Relaxed structures from a DFT study of a free-standing 0.71 nm thick (110) film of CuAl2 (I4/mcm); 7 atomic layers, both faces Al-terminated and cut 0.77 Å above the next Cu layer

They can include metastable forms, forms that only their symmetry keeps from distorting, and reference structures, such as a clean host or a free molecule. Many lattices were held, and may come from another functional.

A film (6 Al and 4 Cu atoms), relaxed in PBEsol:
10
Lattice="4.7938 0 0 2.3969 4.2391 0 0 0 20.8" pbc="T T F"
Al 2.397 2.12 7.733
Cu 1.198 0 8.293
Cu 3.595 0 8.293
Al 4.794 2.12 8.955
Al 2.397 0.767 10.4
Al 2.397 3.472 10.4
Al 4.794 2.12 11.845
Cu 1.198 0 12.507
Cu 3.595 0 12.507
Al 2.397 2.12 13.067

A film (6 Al and 4 Cu atoms), relaxed in r2SCAN:
10
Lattice="4.7938 0 0 2.3969 4.2391 0 0 0 20.8" pbc="T T F"
Al 2.397 2.12 7.78
Cu 1.198 0 8.297
Cu 3.595 0 8.297
Al 4.794 2.12 8.982
Al 2.397 0.766 10.4
Al 2.397 3.473 10.4
Al 4.794 2.12 11.818
Cu 1.198 0 12.503
Cu 3.595 0 12.503
Al 2.397 2.12 13.02
